Relaxed structures from a DFT study of the reaction P (adatom) + Ge (top layer) → P (top layer) + Ge (adatom) (incorporation of an adatom) on clean Si(001)-2×1, with its top layer of Ge

They can include metastable forms and reference structures, such as a clean host or a free molecule. Learned potentials proposed many of the starting structures, and made any amorphous part.

A slab (Ge16H32PSi96, net moment 1 μB), relaxed in r2SCAN+rVV10 with the first 64 atoms held:
145
Lattice="15.3748 0 0 0 15.3748 0 0 0 22.5" pbc="T T F"
H 1.922 0.789 6
H 5.766 0.789 6
H 9.609 0.789 6
H 13.453 0.789 6
H 1.922 3.055 6
H 5.766 3.055 6
H 9.609 3.055 6
H 13.453 3.055 6
H 1.922 4.633 6
H 5.766 4.633 6
H 9.609 4.633 6
H 13.453 4.633 6
H 1.922 6.899 6
H 5.766 6.899 6
H 9.609 6.899 6
H 13.453 6.899 6
H 1.922 8.476 6
H 5.766 8.476 6
H 9.609 8.476 6
H 13.453 8.476 6
H 1.922 10.742 6
H 5.766 10.742 6
H 9.609 10.742 6
H 13.453 10.742 6
H 1.922 12.32 6
H 5.766 12.32 6
H 9.609 12.32 6
H 13.453 12.32 6
H 1.922 14.586 6
H 5.766 14.586 6
H 9.609 14.586 6
H 13.453 14.586 6
Si 1.922 1.922 6.968
Si 5.766 1.922 6.968
Si 9.609 1.922 6.968
Si 13.453 1.922 6.968
Si 1.922 5.766 6.968
Si 5.766 5.766 6.968
Si 9.609 5.766 6.968
Si 13.453 5.766 6.968
Si 1.922 9.609 6.968
Si 5.766 9.609 6.968
Si 9.609 9.609 6.968
Si 13.453 9.609 6.968
Si 1.922 13.453 6.968
Si 5.766 13.453 6.968
Si 9.609 13.453 6.968
Si 13.453 13.453 6.968
Si 0 1.922 8.327
Si 3.844 1.922 8.327
Si 7.687 1.922 8.327
Si 11.531 1.922 8.327
Si 0 5.766 8.327
Si 3.844 5.766 8.327
Si 7.687 5.766 8.327
Si 11.531 5.766 8.327
Si 0 9.609 8.327
Si 3.844 9.609 8.327
Si 7.687 9.609 8.327
Si 11.531 9.609 8.327
Si 0 13.453 8.327
Si 3.844 13.453 8.327
Si 7.687 13.453 8.327
Si 11.531 13.453 8.327
Si 3.897 -0.001 9.69
Si 7.674 -0.001 9.687
Si 15.359 0.001 9.682
Si 3.87 3.848 9.696
Si 7.644 3.846 9.694
Si 11.535 3.846 9.693
Si 15.327 3.842 9.683
Si 3.875 7.677 9.664
Si 7.681 7.687 9.678
Si 11.581 7.687 9.684
Si 15.363 7.685 9.677
Si 3.839 11.541 9.666
Si 7.658 11.53 9.686
Si 11.548 11.532 9.685
Si 15.324 11.533 9.681
Si 11.568 15.37 9.696
Si 1.943 0.003 10.962
Si 1.903 3.846 10.964
Si 9.582 3.86 10.998
Si 1.942 7.685 10.961
Si 9.633 7.681 10.972
Si 1.897 11.534 10.964
Si 9.604 11.514 10.991
Si 9.613 15.362 10.993
Si 5.798 0.006 11.13
Si 13.476 0.002 11.119
Si 13.432 3.84 11.113
Si 5.76 3.86 11.145
Si 5.768 7.654 11.066
Si 13.486 7.678 11.107
Si 13.435 11.534 11.116
Si 5.729 11.561 11.066
Si 1.924 1.924 12.3
Si 9.609 1.921 12.318
Si 1.925 5.767 12.303
Si 9.589 5.787 12.34
Si 1.936 9.608 12.294
Si 9.726 9.589 12.321
Si 9.618 13.427 12.337
Si 1.919 13.457 12.299
Si 5.67 9.608 12.364
Si 5.774 1.928 12.532
Si 13.451 1.922 12.516
Si 13.458 5.758 12.503
Si 13.491 9.601 12.489
Si 5.749 13.442 12.519
Si 13.454 13.459 12.513
Si 5.79 5.795 12.551
Si 7.686 9.627 13.512
Si 3.77 1.801 13.795
Si 11.46 1.804 13.804
Si 0.074 2.047 13.79
Si 7.766 2.081 13.82
Si 0.072 5.632 13.791
Si 3.775 5.907 13.794
Si 11.473 5.898 13.783
Si 3.784 9.481 13.786
Si 11.541 9.461 13.795
Si 0.093 9.729 13.778
Si 0.073 13.319 13.793
Si 7.736 13.38 13.831
Si 3.761 13.591 13.795
Si 11.462 13.559 13.793
Si 7.786 5.765 13.87
Ge 2.912 3.855 14.602
Ge 10.599 3.86 14.605
Ge 0.943 7.679 14.601
Ge 2.918 11.531 14.596
Ge 0.932 15.371 14.603
Ge 8.675 0.047 14.663
Ge 8.704 7.782 14.928
Ge 11.075 11.502 14.937
Ge 8.608 11.424 14.979
Ge 3.316 0.009 15.41
Ge 0.529 3.841 15.403
Ge 8.226 3.893 15.42
Ge 3.333 7.696 15.41
Ge 11.172 7.685 15.424
Ge 0.534 11.518 15.4
Ge 11.061 15.368 15.404
P 7.396 9.575 15.753

A slab (Ge16H32PSi96, net moment 1 μB), relaxed in r2SCAN+rVV10 with the first 64 atoms held:
145
Lattice="15.3748 0 0 0 15.3748 0 0 0 22.5" pbc="T T F"
H 1.922 0.789 6
H 5.766 0.789 6
H 9.609 0.789 6
H 13.453 0.789 6
H 1.922 3.055 6
H 5.766 3.055 6
H 9.609 3.055 6
H 13.453 3.055 6
H 1.922 4.633 6
H 5.766 4.633 6
H 9.609 4.633 6
H 13.453 4.633 6
H 1.922 6.899 6
H 5.766 6.899 6
H 9.609 6.899 6
H 13.453 6.899 6
H 1.922 8.476 6
H 5.766 8.476 6
H 9.609 8.476 6
H 13.453 8.476 6
H 1.922 10.742 6
H 5.766 10.742 6
H 9.609 10.742 6
H 13.453 10.742 6
H 1.922 12.32 6
H 5.766 12.32 6
H 9.609 12.32 6
H 13.453 12.32 6
H 1.922 14.586 6
H 5.766 14.586 6
H 9.609 14.586 6
H 13.453 14.586 6
Si 1.922 1.922 6.968
Si 5.766 1.922 6.968
Si 9.609 1.922 6.968
Si 13.453 1.922 6.968
Si 1.922 5.766 6.968
Si 5.766 5.766 6.968
Si 9.609 5.766 6.968
Si 13.453 5.766 6.968
Si 1.922 9.609 6.968
Si 5.766 9.609 6.968
Si 9.609 9.609 6.968
Si 13.453 9.609 6.968
Si 1.922 13.453 6.968
Si 5.766 13.453 6.968
Si 9.609 13.453 6.968
Si 13.453 13.453 6.968
Si 0 1.922 8.327
Si 3.844 1.922 8.327
Si 7.687 1.922 8.327
Si 11.531 1.922 8.327
Si 0 5.766 8.327
Si 3.844 5.766 8.327
Si 7.687 5.766 8.327
Si 11.531 5.766 8.327
Si 0 9.609 8.327
Si 3.844 9.609 8.327
Si 7.687 9.609 8.327
Si 11.531 9.609 8.327
Si 0 13.453 8.327
Si 3.844 13.453 8.327
Si 7.687 13.453 8.327
Si 11.531 13.453 8.327
Si 3.858 0.001 9.687
Si 7.634 0.001 9.69
Si 11.547 -0.001 9.682
Si 15.338 0.005 9.697
Si 3.874 3.845 9.686
Si 7.692 3.833 9.666
Si 11.582 3.841 9.681
Si 15.358 3.842 9.685
Si 3.85 7.688 9.678
Si 7.656 7.698 9.664
Si 11.543 7.69 9.677
Si 15.324 7.688 9.684
Si 3.887 11.529 9.694
Si 7.661 11.527 9.696
Si 11.578 11.532 9.683
Si 15.37 11.529 9.693
Si 1.918 0.013 10.993
Si 9.635 3.841 10.964
Si 1.928 3.861 10.991
Si 1.897 7.696 10.972
Si 9.589 7.69 10.961
Si 1.949 11.517 10.997
Si 9.628 11.529 10.964
Si 9.588 15.372 10.962
Si 5.802 3.814 11.066
Si 13.471 3.84 11.116
Si 5.763 7.72 11.067
Si 13.42 7.697 11.107
Si 5.771 11.514 11.145
Si 13.474 11.535 11.113
Si 5.733 15.368 11.131
Si 13.43 15.373 11.119
Si 1.914 1.948 12.337
Si 9.613 1.918 12.299
Si 1.807 5.788 12.319
Si 9.595 5.767 12.294
Si 1.941 9.59 12.34
Si 9.606 9.608 12.303
Si 1.922 13.455 12.318
Si 9.607 13.451 12.3
Si 5.861 5.766 12.364
Si 5.782 1.932 12.52
Si 13.453 1.915 12.514
Si 13.416 5.774 12.489
Si 13.448 9.617 12.504
Si 5.757 13.446 12.532
Si 13.455 13.452 12.516
Si 5.741 9.58 12.551
Si 3.846 5.742 13.514
Si 0.071 1.81 13.794
Si 7.771 1.783 13.796
Si 3.795 1.993 13.832
Si 11.459 2.055 13.793
Si 11.439 5.646 13.779
Si 7.748 5.893 13.787
Si 15.367 5.911 13.795
Si 0.057 9.476 13.784
Si 7.756 9.467 13.795
Si 11.458 9.743 13.791
Si 3.765 13.292 13.82
Si 11.457 13.327 13.79
Si 0.072 13.569 13.804
Si 7.761 13.573 13.795
Si 3.745 9.61 13.87
Ge 10.599 0.004 14.603
Ge 8.614 3.843 14.595
Ge 10.588 7.696 14.601
Ge 0.932 11.513 14.607
Ge 8.619 11.519 14.603
Ge 2.857 15.325 14.665
Ge 0.457 3.869 14.937
Ge 2.826 7.593 14.928
Ge 2.926 3.949 14.981
Ge 0.471 0.003 15.406
Ge 10.998 3.856 15.4
Ge 0.359 7.687 15.423
Ge 8.198 7.678 15.41
Ge 3.305 11.48 15.421
Ge 11.002 11.534 15.403
Ge 8.215 15.365 15.411
P 4.134 5.803 15.754

A slab (Ge16H32PSi96, net moment 1 μB), relaxed in r2SCAN+rVV10 with the first 64 atoms held:
145
Lattice="15.3748 0 0 0 15.3748 0 0 0 22.5" pbc="T T F"
H 1.922 0.789 6
H 5.766 0.789 6
H 9.609 0.789 6
H 13.453 0.789 6
H 1.922 3.055 6
H 5.766 3.055 6
H 9.609 3.055 6
H 13.453 3.055 6
H 1.922 4.633 6
H 5.766 4.633 6
H 9.609 4.633 6
H 13.453 4.633 6
H 1.922 6.899 6
H 5.766 6.899 6
H 9.609 6.899 6
H 13.453 6.899 6
H 1.922 8.476 6
H 5.766 8.476 6
H 9.609 8.476 6
H 13.453 8.476 6
H 1.922 10.742 6
H 5.766 10.742 6
H 9.609 10.742 6
H 13.453 10.742 6
H 1.922 12.32 6
H 5.766 12.32 6
H 9.609 12.32 6
H 13.453 12.32 6
H 1.922 14.586 6
H 5.766 14.586 6
H 9.609 14.586 6
H 13.453 14.586 6
Si 1.922 1.922 6.968
Si 5.766 1.922 6.968
Si 9.609 1.922 6.968
Si 13.453 1.922 6.968
Si 1.922 5.766 6.968
Si 5.766 5.766 6.968
Si 9.609 5.766 6.968
Si 13.453 5.766 6.968
Si 1.922 9.609 6.968
Si 5.766 9.609 6.968
Si 9.609 9.609 6.968
Si 13.453 9.609 6.968
Si 1.922 13.453 6.968
Si 5.766 13.453 6.968
Si 9.609 13.453 6.968
Si 13.453 13.453 6.968
Si 0 1.922 8.327
Si 3.844 1.922 8.327
Si 7.687 1.922 8.327
Si 11.531 1.922 8.327
Si 0 5.766 8.327
Si 3.844 5.766 8.327
Si 7.687 5.766 8.327
Si 11.531 5.766 8.327
Si 0 9.609 8.327
Si 3.844 9.609 8.327
Si 7.687 9.609 8.327
Si 11.531 9.609 8.327
Si 0 13.453 8.327
Si 3.844 13.453 8.327
Si 7.687 13.453 8.327
Si 11.531 13.453 8.327
Si 3.858 -0.001 9.681
Si 7.641 0.001 9.686
Si 11.544 -0.001 9.681
Si 3.898 3.844 9.688
Si 7.673 3.842 9.685
Si 11.568 3.843 9.69
Si 15.361 3.845 9.687
Si 3.861 7.686 9.687
Si 7.632 7.69 9.677
Si 11.552 7.692 9.672
Si 15.327 7.687 9.684
Si 3.892 11.53 9.682
Si 7.674 11.531 9.686
Si 11.578 11.531 9.688
Si 15.357 11.531 9.687
Si 15.332 15.371 9.678
Si 9.592 7.705 10.931
Si 9.593 0.011 10.969
Si 1.946 3.844 10.965
Si 9.621 3.847 10.981
Si 1.901 7.685 10.965
Si 1.943 11.53 10.963
Si 9.63 11.539 10.975
Si 1.902 15.373 10.963
Si 5.794 3.841 11.128
Si 13.468 3.843 11.117
Si 5.746 7.68 11.126
Si 13.428 7.688 11.115
Si 5.787 11.526 11.115
Si 13.472 11.528 11.126
Si 5.741 15.369 11.114
Si 13.436 15.358 11.102
Si 1.929 1.92 12.299
Si 9.583 1.933 12.328
Si 1.926 5.765 12.305
Si 9.574 5.799 12.266
Si 1.918 9.607 12.3
Si 9.597 9.606 12.297
Si 1.918 13.451 12.3
Si 9.599 13.466 12.308
Si 5.772 1.908 12.513
Si 13.487 1.903 12.485
Si 5.789 5.763 12.534
Si 13.46 5.766 12.514
Si 5.762 9.607 12.513
Si 13.447 9.603 12.522
Si 5.76 13.446 12.507
Si 13.446 13.453 12.521
Si 11.493 1.919 13.749
Si 11.423 5.769 13.743
Si 0.085 1.784 13.792
Si 7.757 1.786 13.805
Si 3.778 2.046 13.789
Si 3.78 5.633 13.796
Si 0.077 5.892 13.8
Si 7.808 5.904 13.8
Si 0.071 9.475 13.795
Si 7.751 9.476 13.797
Si 3.767 9.736 13.791
Si 11.443 9.74 13.792
Si 3.769 13.32 13.789
Si 11.447 13.329 13.803
Si 0.071 13.579 13.793
Si 7.744 13.59 13.795
Ge 0.938 3.838 14.604
Ge 2.913 7.683 14.604
Ge 0.932 11.527 14.602
Ge 8.61 11.535 14.588
Ge 2.912 15.372 14.601
Ge 10.519 7.747 14.665
Ge 10.535 15.333 14.674
Ge 8.259 3.84 14.917
Ge 11.014 3.832 15.068
Ge 3.323 3.838 15.406
Ge 0.529 7.686 15.412
Ge 8.137 7.691 15.448
Ge 3.315 11.529 15.405
Ge 10.99 11.53 15.398
Ge 0.529 15.368 15.41
Ge 8.142 15.372 15.443
P 9.526 3.385 16.723

A slab (Ge16H32PSi96, net moment 1 μB), relaxed in r2SCAN+rVV10 with the first 64 atoms held:
145
Lattice="15.3748 0 0 0 15.3748 0 0 0 22.5" pbc="T T F"
H 1.922 0.789 6
H 5.766 0.789 6
H 9.609 0.789 6
H 13.453 0.789 6
H 1.922 3.055 6
H 5.766 3.055 6
H 9.609 3.055 6
H 13.453 3.055 6
H 1.922 4.633 6
H 5.766 4.633 6
H 9.609 4.633 6
H 13.453 4.633 6
H 1.922 6.899 6
H 5.766 6.899 6
H 9.609 6.899 6
H 13.453 6.899 6
H 1.922 8.476 6
H 5.766 8.476 6
H 9.609 8.476 6
H 13.453 8.476 6
H 1.922 10.742 6
H 5.766 10.742 6
H 9.609 10.742 6
H 13.453 10.742 6
H 1.922 12.32 6
H 5.766 12.32 6
H 9.609 12.32 6
H 13.453 12.32 6
H 1.922 14.586 6
H 5.766 14.586 6
H 9.609 14.586 6
H 13.453 14.586 6
Si 1.922 1.922 6.968
Si 5.766 1.922 6.968
Si 9.609 1.922 6.968
Si 13.453 1.922 6.968
Si 1.922 5.766 6.968
Si 5.766 5.766 6.968
Si 9.609 5.766 6.968
Si 13.453 5.766 6.968
Si 1.922 9.609 6.968
Si 5.766 9.609 6.968
Si 9.609 9.609 6.968
Si 13.453 9.609 6.968
Si 1.922 13.453 6.968
Si 5.766 13.453 6.968
Si 9.609 13.453 6.968
Si 13.453 13.453 6.968
Si 0 1.922 8.327
Si 3.844 1.922 8.327
Si 7.687 1.922 8.327
Si 11.531 1.922 8.327
Si 0 5.766 8.327
Si 3.844 5.766 8.327
Si 7.687 5.766 8.327
Si 11.531 5.766 8.327
Si 0 9.609 8.327
Si 3.844 9.609 8.327
Si 7.687 9.609 8.327
Si 11.531 9.609 8.327
Si 0 13.453 8.327
Si 3.844 13.453 8.327
Si 7.687 13.453 8.327
Si 11.531 13.453 8.327
Si 7.665 0 9.686
Si 11.571 0.002 9.68
Si 15.365 0.001 9.681
Si 3.856 3.844 9.687
Si 7.635 3.844 9.687
Si 11.552 3.844 9.691
Si 15.339 3.844 9.696
Si 3.874 7.693 9.699
Si 7.665 7.688 9.685
Si 11.572 7.685 9.68
Si 15.365 7.686 9.681
Si 3.878 11.531 9.667
Si 7.648 11.531 9.676
Si 11.542 11.531 9.676
Si 15.329 11.531 9.669
Si 3.873 15.369 9.699
Si 1.914 11.532 10.922
Si 9.625 0.004 10.964
Si 1.912 3.843 10.992
Si 9.587 3.843 10.965
Si 1.92 7.701 11.001
Si 9.626 7.683 10.964
Si 9.593 11.531 10.965
Si 1.919 15.362 11.001
Si 5.779 0.005 11.124
Si 13.475 0.026 11.099
Si 5.738 3.844 11.127
Si 13.441 3.844 11.13
Si 5.78 7.684 11.124
Si 13.476 7.662 11.099
Si 5.761 11.532 11.106
Si 13.435 11.532 11.093
Si 1.919 1.915 12.33
Si 9.608 1.923 12.303
Si 1.921 5.772 12.327
Si 9.609 5.764 12.303
Si 9.614 9.606 12.296
Si 1.941 9.661 12.292
Si 1.941 13.402 12.292
Si 9.614 13.455 12.296
Si 5.754 1.923 12.527
Si 13.465 1.922 12.53
Si 5.756 5.766 12.528
Si 13.465 5.766 12.53
Si 5.781 9.616 12.505
Si 13.43 9.598 12.459
Si 5.78 13.448 12.507
Si 13.43 13.465 12.46
Si 0.058 9.662 13.747
Si 0.061 13.405 13.745
Si 3.765 1.772 13.819
Si 11.461 1.795 13.79
Si 0.085 2.033 13.814
Si 7.758 2.05 13.793
Si 7.759 5.636 13.794
Si 0.087 5.651 13.812
Si 3.765 5.914 13.817
Si 11.461 5.896 13.791
Si 11.467 9.473 13.785
Si 3.76 9.582 13.751
Si 7.772 9.74 13.795
Si 7.772 13.322 13.795
Si 3.759 13.484 13.752
Si 11.467 13.593 13.785
Ge 8.623 0.002 14.606
Ge 2.907 3.843 14.627
Ge 10.598 3.845 14.602
Ge 8.624 7.685 14.605
Ge 10.622 11.533 14.598
Ge 0.94 0.01 14.719
Ge 0.95 7.678 14.702
P 3.683 11.532 15.008
Ge 1.417 11.537 15.222
Ge 14.48 11.533 15.341
Ge 11.011 0.005 15.406
Ge 0.53 3.843 15.405
Ge 8.217 3.843 15.405
Ge 11.012 7.687 15.406
Ge 3.365 7.779 15.393
Ge 8.234 11.531 15.412
Ge 3.364 15.284 15.4

A slab (Ge16H32PSi96, net moment 1 μB), relaxed in r2SCAN+rVV10 with the first 64 atoms held:
145
Lattice="15.3748 0 0 0 15.3748 0 0 0 22.5" pbc="T T F"
H 1.922 0.789 6
H 5.766 0.789 6
H 9.609 0.789 6
H 13.453 0.789 6
H 1.922 3.055 6
H 5.766 3.055 6
H 9.609 3.055 6
H 13.453 3.055 6
H 1.922 4.633 6
H 5.766 4.633 6
H 9.609 4.633 6
H 13.453 4.633 6
H 1.922 6.899 6
H 5.766 6.899 6
H 9.609 6.899 6
H 13.453 6.899 6
H 1.922 8.476 6
H 5.766 8.476 6
H 9.609 8.476 6
H 13.453 8.476 6
H 1.922 10.742 6
H 5.766 10.742 6
H 9.609 10.742 6
H 13.453 10.742 6
H 1.922 12.32 6
H 5.766 12.32 6
H 9.609 12.32 6
H 13.453 12.32 6
H 1.922 14.586 6
H 5.766 14.586 6
H 9.609 14.586 6
H 13.453 14.586 6
Si 1.922 1.922 6.968
Si 5.766 1.922 6.968
Si 9.609 1.922 6.968
Si 13.453 1.922 6.968
Si 1.922 5.766 6.968
Si 5.766 5.766 6.968
Si 9.609 5.766 6.968
Si 13.453 5.766 6.968
Si 1.922 9.609 6.968
Si 5.766 9.609 6.968
Si 9.609 9.609 6.968
Si 13.453 9.609 6.968
Si 1.922 13.453 6.968
Si 5.766 13.453 6.968
Si 9.609 13.453 6.968
Si 13.453 13.453 6.968
Si 0 1.922 8.327
Si 3.844 1.922 8.327
Si 7.687 1.922 8.327
Si 11.531 1.922 8.327
Si 0 5.766 8.327
Si 3.844 5.766 8.327
Si 7.687 5.766 8.327
Si 11.531 5.766 8.327
Si 0 9.609 8.327
Si 3.844 9.609 8.327
Si 7.687 9.609 8.327
Si 11.531 9.609 8.327
Si 0 13.453 8.327
Si 3.844 13.453 8.327
Si 7.687 13.453 8.327
Si 11.531 13.453 8.327
Si 3.894 0 9.685
Si 7.68 -0.001 9.691
Si 3.866 3.847 9.691
Si 7.642 3.845 9.689
Si 11.546 3.842 9.683
Si 15.322 3.846 9.691
Si 3.887 7.686 9.678
Si 7.658 7.685 9.671
Si 11.577 7.688 9.671
Si 15.371 7.682 9.676
Si 3.867 11.529 9.689
Si 7.637 11.533 9.683
Si 11.543 11.534 9.678
Si 15.339 11.537 9.674
Si 11.572 15.373 9.695
Si 15.351 15.373 9.694
Si 9.62 7.686 10.932
Si 1.942 -0.001 10.965
Si 1.901 3.844 10.965
Si 9.596 3.834 10.97
Si 1.945 7.686 10.968
Si 1.906 11.533 10.964
Si 9.588 11.547 10.96
Si 9.63 15.36 10.995
Si 5.791 0.001 11.12
Si 13.418 3.844 11.132
Si 5.753 3.854 11.137
Si 5.775 7.686 11.109
Si 13.479 7.674 11.089
Si 5.752 11.525 11.133
Si 13.442 11.556 11.089
Si 13.461 15.368 11.14
Si 9.512 9.607 12.241
Si 1.919 1.922 12.301
Si 9.601 1.92 12.32
Si 1.923 5.764 12.305
Si 9.586 5.778 12.263
Si 1.92 9.611 12.3
Si 9.619 13.437 12.339
Si 1.921 13.452 12.304
Si 13.509 9.613 12.427
Si 5.768 1.923 12.52
Si 13.44 1.922 12.534
Si 5.782 5.787 12.53
Si 13.457 5.783 12.524
Si 5.771 9.59 12.521
Si 13.434 13.438 12.545
Si 5.772 13.454 12.517
Si 11.449 9.597 13.551
Si 3.769 1.797 13.791
Si 11.445 1.769 13.823
Si 0.072 2.046 13.796
Si 7.754 2.057 13.814
Si 0.075 5.632 13.802
Si 7.814 5.797 13.776
Si 11.423 5.8 13.772
Si 3.776 5.905 13.799
Si 3.769 9.481 13.791
Si 7.782 9.589 13.796
Si 0.069 9.737 13.792
Si 0.07 13.316 13.795
Si 7.754 13.281 13.809
Si 11.436 13.508 13.848
Si 3.774 13.585 13.792
Ge 2.915 3.85 14.604
Ge 0.929 7.687 14.605
Ge 2.912 11.534 14.605
Ge 0.933 15.368 14.604
Ge 8.608 15.352 14.625
Ge 10.506 3.786 14.651
Ge 10.564 7.735 14.94
Ge 10.602 11.48 14.864
P 8.168 7.691 15.035
Ge 3.316 0.003 15.405
Ge 0.53 3.837 15.412
Ge 8.134 3.93 15.373
Ge 3.309 7.696 15.412
Ge 8.098 11.423 15.411
Ge 0.521 11.526 15.409
Ge 10.99 15.341 15.416
Ge 11.754 9.579 16.09

A slab (Ge16H32PSi96, net moment 1 μB), relaxed in r2SCAN+rVV10 with the first 64 atoms held:
145
Lattice="15.3748 0 0 0 15.3748 0 0 0 22.5" pbc="T T F"
H 1.922 0.789 6
H 5.766 0.789 6
H 9.609 0.789 6
H 13.453 0.789 6
H 1.922 3.055 6
H 5.766 3.055 6
H 9.609 3.055 6
H 13.453 3.055 6
H 1.922 4.633 6
H 5.766 4.633 6
H 9.609 4.633 6
H 13.453 4.633 6
H 1.922 6.899 6
H 5.766 6.899 6
H 9.609 6.899 6
H 13.453 6.899 6
H 1.922 8.476 6
H 5.766 8.476 6
H 9.609 8.476 6
H 13.453 8.476 6
H 1.922 10.742 6
H 5.766 10.742 6
H 9.609 10.742 6
H 13.453 10.742 6
H 1.922 12.32 6
H 5.766 12.32 6
H 9.609 12.32 6
H 13.453 12.32 6
H 1.922 14.586 6
H 5.766 14.586 6
H 9.609 14.586 6
H 13.453 14.586 6
Si 1.922 1.922 6.968
Si 5.766 1.922 6.968
Si 9.609 1.922 6.968
Si 13.453 1.922 6.968
Si 1.922 5.766 6.968
Si 5.766 5.766 6.968
Si 9.609 5.766 6.968
Si 13.453 5.766 6.968
Si 1.922 9.609 6.968
Si 5.766 9.609 6.968
Si 9.609 9.609 6.968
Si 13.453 9.609 6.968
Si 1.922 13.453 6.968
Si 5.766 13.453 6.968
Si 9.609 13.453 6.968
Si 13.453 13.453 6.968
Si 0 1.922 8.327
Si 3.844 1.922 8.327
Si 7.687 1.922 8.327
Si 11.531 1.922 8.327
Si 0 5.766 8.327
Si 3.844 5.766 8.327
Si 7.687 5.766 8.327
Si 11.531 5.766 8.327
Si 0 9.609 8.327
Si 3.844 9.609 8.327
Si 7.687 9.609 8.327
Si 11.531 9.609 8.327
Si 0 13.453 8.327
Si 3.844 13.453 8.327
Si 7.687 13.453 8.327
Si 11.531 13.453 8.327
Si 3.862 0.001 9.687
Si 11.541 -0.001 9.689
Si 3.891 3.846 9.688
Si 7.673 3.845 9.686
Si 11.578 3.844 9.689
Si 15.345 3.849 9.698
Si 3.849 7.685 9.676
Si 7.638 7.686 9.679
Si 11.552 7.685 9.668
Si 15.338 7.678 9.67
Si -0.001 11.539 9.673
Si 3.898 11.531 9.686
Si 7.669 11.534 9.683
Si 11.571 11.533 9.682
Si 7.652 15.37 9.699
Si 15.319 15.373 9.69
Si 9.597 7.683 10.943
Si 1.9 0.002 10.963
Si 1.938 3.846 10.966
Si 9.629 3.839 10.97
Si 1.898 7.686 10.965
Si 1.947 11.532 10.966
Si 9.621 11.54 10.97
Si 9.601 15.356 11
Si 5.748 0.001 11.126
Si 13.418 -0.001 11.132
Si 5.791 3.847 11.124
Si 5.731 7.685 11.098
Si 13.445 7.66 11.083
Si 5.791 11.532 11.127
Si 13.485 11.553 11.083
Si 13.455 3.859 11.151
Si 1.919 1.923 12.301
Si 9.611 1.922 12.311
Si 1.913 5.767 12.306
Si 9.648 5.772 12.282
Si 1.91 9.608 12.3
Si 9.562 9.604 12.259
Si 9.601 13.427 12.349
Si 1.922 13.455 12.3
Si 13.499 9.606 12.4
Si 5.768 1.929 12.522
Si 13.442 1.922 12.531
Si 5.751 5.782 12.512
Si 5.736 9.587 12.501
Si 13.452 13.441 12.53
Si 5.77 13.456 12.525
Si 13.412 5.792 12.562
Si 11.486 9.609 13.579
Si 7.787 5.92 13.731
Si 7.757 9.5 13.727
Si 0.071 1.795 13.795
Si 7.767 1.835 13.802
Si 11.446 2.05 13.813
Si 3.768 2.052 13.793
Si 3.762 5.643 13.802
Si 0.059 5.903 13.799
Si 0.047 9.48 13.781
Si 3.755 9.733 13.792
Si 3.769 13.321 13.793
Si 7.761 13.528 13.809
Si 0.076 13.584 13.793
Si 11.389 5.725 13.858
Si 11.468 13.337 13.851
Ge 10.548 0.012 14.647
Ge 0.927 3.851 14.604
Ge 2.888 7.689 14.61
Ge 0.917 11.525 14.598
Ge 2.911 15.373 14.603
Ge 8.652 3.884 14.65
Ge 10.644 7.738 15.033
Ge 8.261 11.486 14.968
P 8.215 7.709 15.068
Ge 10.742 11.415 15.145
Ge 0.528 0.002 15.408
Ge 8.167 0 15.391
Ge 3.311 3.843 15.407
Ge 11.026 3.865 15.421
Ge 0.496 7.7 15.408
Ge 3.304 11.526 15.405
Ge 12.103 9.508 16.008
